Relaxed structures from a DFT study of these cases:
- cleavage on the (211) plane of NbC (Fm-3m)
- the (211) surface of NbC (Fm-3m); a cut that shares one atomic plane's atoms between the two sides, with C outermost on one side and Nb on the other

They can include metastable forms, forms that only their symmetry keeps from distorting, and reference structures, such as a clean host or a free molecule. Many lattices were held, and may come from another functional. Learned potentials proposed many of the starting structures, and made any amorphous part.

A slab (17 C and 17 Nb atoms), relaxed in r2SCAN with the first 10 atoms held:
34
Lattice="3.1694 0 0 0 7.7633 0 0 0 27.1" pbc="T T F"
Nb 0 2.588 11.739
C 0 6.469 11.739
Nb 1.585 0 12.654
C 1.585 3.882 12.654
C 0 1.294 13.569
Nb 0 5.176 13.569
Nb 1.585 2.588 14.484
C 1.585 6.469 14.484
Nb 0 0 15.399
C 0 3.882 15.399
C 0 6.537 6.428
Nb 0 2.578 6.494
C 1.585 3.786 7.107
Nb 1.585 7.603 7.157
Nb 0 5.161 7.984
C 0 1.312 8.068
C 1.585 6.475 8.963
Nb 1.585 2.582 9.088
Nb 0 0.037 9.881
C 0 3.905 9.908
C 1.585 1.272 10.833
Nb 1.585 5.151 10.807
C 1.585 1.315 16.306
Nb 1.585 5.2 16.331
C 0 6.446 17.231
Nb 0 2.55 17.258
Nb 1.585 0.006 18.051
C 1.585 3.876 18.175
C 0 1.276 19.071
Nb 0 5.19 19.154
Nb 1.585 2.748 19.981
C 1.585 6.565 20.032
Nb 0 0.01 20.645
C 0 3.814 20.711

A slab (17 C and 17 Nb atoms), relaxed in r2SCAN with the first 8 atoms held:
34
Lattice="3.1694 0 0 0 7.7633 0 0 0 28.1" pbc="T T F"
Nb 1.585 0 12.654
C 1.585 3.882 12.654
C 0 1.294 13.569
Nb 0 5.176 13.569
Nb 1.585 2.588 14.484
C 1.585 6.469 14.484
Nb 0 0 15.399
C 0 3.882 15.399
Nb 0 2.629 6.463
C 1.585 3.859 7.063
Nb 1.585 0.014 7.312
C 0 1.244 8.041
Nb 0 5.064 8.14
C 1.585 6.467 8.934
Nb 1.585 2.522 9.022
C 0 3.877 9.904
Nb 0 7.741 9.891
C 1.585 1.273 10.832
Nb 1.585 5.197 10.793
C 0 6.461 11.727
Nb 0 2.613 11.762
C 1.585 1.306 16.32
Nb 1.585 5.201 16.315
C 0 6.442 17.231
Nb 0 2.585 17.266
C 1.585 3.859 18.14
Nb 1.585 7.729 18.051
C 0 1.252 19.052
Nb 0 5.126 19.221
C 1.585 6.47 19.904
Nb 1.585 2.622 20.157
C 0 3.819 20.738
Nb 0 0.069 20.772
C 1.585 1.104 21.588

A slab (17 C and 17 Nb atoms), relaxed in r2SCAN with the first 10 atoms held:
34
Lattice="3.1694 0 0 0 7.7633 0 0 0 27.1" pbc="T T F"
Nb 0 2.588 11.739
C 0 6.469 11.739
Nb 1.585 0 12.654
C 1.585 3.882 12.654
C 0 1.294 13.569
Nb 0 5.175 13.569
Nb 1.585 2.588 14.484
C 1.585 6.469 14.484
Nb 0 0 15.399
C 0 3.882 15.399
C 1.585 4.372 6.449
C 1.585 5.705 6.443
Nb 0 2.689 6.527
Nb 1.585 7.684 7.266
C 0 1.231 7.994
Nb 0 5.097 8.132
C 1.585 6.441 8.996
Nb 1.585 2.512 9.104
C 0 3.863 9.913
Nb 0 7.726 9.875
C 1.585 1.252 10.832
Nb 1.585 5.151 10.809
C 1.585 1.336 16.306
Nb 1.585 5.2 16.33
C 0 6.488 17.226
Nb 0 2.625 17.263
Nb 1.585 0.075 18.035
C 1.585 3.91 18.143
Nb 0 5.253 19.006
C 0 1.356 19.144
Nb 1.585 2.667 19.873
Nb 0 7.662 20.612
C 1.585 4.646 20.696
C 1.585 5.979 20.69

A slab (17 C and 17 Nb atoms), relaxed in r2SCAN with the first 8 atoms held:
34
Lattice="3.1694 0 0 0 7.7633 0 0 0 28.1" pbc="T T F"
Nb 1.584 0 12.654
C 1.584 3.882 12.654
C 3.168 1.294 13.569
Nb 3.168 5.176 13.569
Nb 1.584 2.588 14.484
C 1.584 6.469 14.484
Nb 3.168 0 15.399
C 3.168 3.882 15.399
Nb 3.164 2.629 6.455
C 1.58 3.856 7.066
Nb 1.58 0.023 7.308
C 3.165 1.247 8.048
Nb 3.165 5.074 8.129
C 1.581 6.467 8.937
Nb 1.581 2.527 9.016
C 3.167 3.879 9.9
Nb 3.167 7.743 9.886
C 1.583 1.278 10.828
Nb 1.582 5.198 10.796
C 3.168 6.459 11.734
Nb 3.168 2.597 11.789
C 1.584 1.285 16.326
Nb 1.584 5.161 16.416
Nb 0 2.559 17.2
C 0 6.427 17.273
Nb 1.585 7.714 18.103
C 1.585 3.914 18.17
C 0.001 1.249 18.975
Nb 0.001 5.167 19.289
Nb 1.585 2.576 19.769
C 1.586 6.632 20.158
Nb 0.001 0.179 20.739
C 0.001 3.598 20.993
C 0.001 2.351 21.445
